Relaxed crystal structures

Ba2Bi (I4/mmm), relaxed in optB88-vdW:
{"group": "I4/mmm", "cell": {"a": 5.274, "c": 19.156}, "sites": [["Ba", "4c", 0, 0.5, 0], ["Ba", "4e", 0, 0, 0.1793], ["Bi", "4e", 0, 0, 0.3654]]}

BaHg3Bi2 (C2/m), relaxed in r2SCAN+rVV10:
{"group": "C2/m", "cell": {"a": 18.427, "b": 5.62, "c": 7.611, "beta": 109.35}, "sites": [["Ba", "4i", 0.1388, 0, 0.1741], ["Hg", "4i", 0.0335, 0, 0.692], ["Hg", "4i", 0.3217, 0, 0.0987], ["Hg", "4i", 0.3349, 0, 0.5128], ["Bi", "4i", 0.2013, 0, 0.7061], ["Bi", "4i", 0.4961, 0, 0.1942]]}

BaHg3Bi2 (P6/mmm), relaxed in r2SCAN+rVV10:
{"group": "P6/mmm", "cell": {"a": 6.445, "c": 5.125}, "sites": [["Ba", "1a", 0, 0, 0], ["Bi", "2c", "1/3", "2/3", 0], ["Hg", "3g", 0.5, 0, 0.5]]}
